Relaxed structures from a DFT study of these cases:
- solid Ga(iPr-guan)(NMe2)2; molecular crystal, 4 formula units per primitive cell
- gaseous Ga(iPr-guan)(NMe2)2; 4 formula units per primitive cell

They can include metastable forms, forms that only their symmetry keeps from distorting, and reference structures, such as a clean host or a free molecule. Many lattices were held, and may come from another functional.

The crystal (GaC13H32N5), relaxed in rev-vdW-DF2 with the lattice free:
{"group": "P2_1/c", "cell": {"a": 8.567, "b": 13.708, "c": 15.892, "beta": 109.81}, "sites": [["C", "4e", 0.073, 0.1381, 0.1961], ["C", "4e", 0.1226, 0.1235, 0.8333], ["C", "4e", 0.1566, 0.5967, 0.4899], ["C", "4e", 0.1691, 0.2341, 0.6154], ["C", "4e", 0.1834, 0.6788, 0.4308], ["C", "4e", 0.2253, 0.7221, 0.1613], ["C", "4e", 0.2405, 0.1099, 0.4225], ["C", "4e", 0.2432, 0.5647, 0.0992], ["C", "4e", 0.2612, 0.0648, 0.3386], ["C", "4e", 0.3109, 0.5427, 0.8543], ["C", "4e", 0.3274, 0.1131, 0.1603], ["C", "4e", 0.3667, 0.688, 0.4412], ["C", "4e", 0.3775, 0.0926, 0.8056], ["Ga", "4e", 0.1352, 0.5627, 0.2518], ["H", "4e", 0.0035, 0.5957, 0.6781], ["H", "4e", 0.0254, 0.591, 0.485], ["H", "4e", 0.0941, 0.1833, 0.6393], ["H", "4e", 0.1111, 0.2001, 0.8092], ["H", "4e", 0.1127, 0.7432, 0.1042], ["H", "4e", 0.1127, 0.2444, 0.5422], ["H", "4e", 0.1306, 0.5765, 0.0388], ["H", "4e", 0.1426, 0.0712, 0.44], ["H", "4e", 0.1443, 0.7488, 0.4521], ["H", "4e", 0.189, 0.126, 0.9072], ["H", "4e", 0.1937, 0.5263, 0.4687], ["H", "4e", 0.2057, 0.1873, 0.4115], ["H", "4e", 0.2109, 0.5846, 0.8668], ["H", "4e", 0.2204, 0.7391, 0.7211], ["H", "4e", 0.2313, 0.6084, 0.5607], ["H", "4e", 0.254, 0.0144, 0.6126], ["H", "4e", 0.2925, 0.2008, 0.6289], ["H", "4e", 0.3092, 0.0382, 0.1797], ["H", "4e", 0.3267, 0.1114, 0.0907], ["H", "4e", 0.3322, 0.575, 0.7955], ["H", "4e", 0.334, 0.7496, 0.1452], ["H", "4e", 0.351, 0.5875, 0.0799], ["H", "4e", 0.3569, 0.1048, 0.48], ["H", "4e", 0.36, 0.1055, 0.3235], ["H", "4e", 0.3848, 0.7433, 0.395], ["H", "4e", 0.3865, 0.1711, 0.7901], ["H", "4e", 0.4136, 0.6175, 0.4262], ["H", "4e", 0.425, 0.5514, 0.9126], ["H", "4e", 0.4344, 0.0498, 0.7649], ["H", "4e", 0.4414, 0.7088, 0.5101], ["H", "4e", 0.45, 0.1395, 0.204], ["H", "4e", 0.4554, 0.0828, 0.8773], ["N", "4e", 0.0908, 0.6609, 0.3358], ["N", "4e", 0.1058, 0.0728, 0.2634], ["N", "4e", 0.1909, 0.1744, 0.1643], ["N", "4e", 0.2067, 0.0639, 0.7869], ["N", "4e", 0.2385, 0.6179, 0.177]]}

A free molecule (13 C, 1 Ga, 32 H and 5 N atoms), relaxed in rev-vdW-DF2:
51
pbc="F F F"
H 0.267 -0.801 3.292
H 0.687 -2.529 3.456
H -0.986 -1.989 3.776
H -1.373 -3.851 2.017
H 0.27 -4.018 1.335
H -1.076 -3.41 0.314
H 2.791 2.972 0.522
H 3.342 1.307 0.207
H 1.916 1.595 1.253
H 2.509 3.358 -1.97
H 1.47 2.215 -2.871
H 3.072 1.694 -2.273
H -2.418 0.246 -3.592
H -3.195 0.473 -2.003
H -1.937 -0.785 -2.214
H -1.665 2.664 -3.574
H -0.704 3.223 -2.175
H -2.45 2.885 -1.988
H -3.184 0.279 0.558
H -2.576 1.951 0.459
H -3.629 1.465 1.818
H -0.746 2.727 2.136
H -0.198 1.614 3.41
H -1.851 2.29 3.469
H 2.209 -2.29 1.103
H 2.896 -1.07 -0.001
H 3.222 -2.806 -0.269
H 0.691 -1.934 -2.949
H 2.026 -0.882 -2.408
H 2.317 -2.623 -2.672
H -1.869 -0.09 2.641
H 0.819 -3.194 -0.797
C -0.246 -1.019 0.808
N -0.399 -2.027 1.729
N 1.538 1.886 -0.793
N -1.176 1.172 -2.152
N -0.518 0.274 1.065
N 0.188 -1.197 -0.459
C -0.101 -1.822 3.137
C -0.646 -3.397 1.323
C 2.431 1.937 0.342
C 2.171 2.302 -2.027
C -2.224 0.239 -2.499
C -1.511 2.54 -2.482
C -2.817 1.129 1.154
C -1.065 1.907 2.8
C 2.458 -2.08 0.051
C 1.584 -1.888 -2.308
C -1.577 0.733 1.964
C 1.22 -2.163 -0.85
Ga 0.044 0.789 -0.81

A free molecule (13 C, 1 Ga, 32 H and 5 N atoms), relaxed in rev-vdW-DF2:
51
pbc="F F F"
H 2.13 1.002 -2.58
H 2.268 2.777 -2.691
H 1.023 1.925 -3.65
H -0.16 3.866 -2.263
H 0.882 4.077 -0.825
H -0.75 3.346 -0.662
H 2.793 -3.004 1.025
H 3.02 -1.358 1.669
H 2.447 -1.59 -0.012
H 1.156 -3.522 2.895
H -0.242 -2.427 3.096
H 1.4 -1.878 3.54
H -2.96 -3.039 0.127
H -3.192 -2.892 1.889
H -1.601 -3.383 1.237
H -3.65 -0.627 -0.189
H -2.755 0.619 0.736
H -3.897 -0.475 1.57
H -1.426 1.059 -2.922
H -2.276 -0.326 -2.188
H -1.807 -0.373 -3.912
H -1.034 -2.535 -1.801
H 0.695 -2.662 -2.218
H -0.534 -2.582 -3.514
H 2.493 2.304 0.414
H 2.5 1.031 1.663
H 2.562 2.752 2.138
H -0.997 1.711 2.927
H 0.452 0.7 3.169
H 0.484 2.424 3.631
H 0.599 -0.402 -3.277
H 0.256 3.096 1.267
C 0.322 1.016 -0.758
N 0.66 2.08 -1.551
N 0.984 -1.987 1.443
N -2.038 -1.334 1.033
N 0.282 -0.265 -1.183
N -0.012 1.118 0.547
C 1.558 1.933 -2.682
C 0.138 3.411 -1.303
C 2.364 -1.98 1.014
C 0.816 -2.47 2.797
C -2.462 -2.716 1.071
C -3.125 -0.418 0.774
C -1.494 -0.04 -2.91
C -0.261 -2.207 -2.516
C 2.128 2.039 1.419
C 0.103 1.708 2.888
C -0.158 -0.682 -2.518
C 0.597 2.065 1.487
Ga -0.28 -0.883 0.658
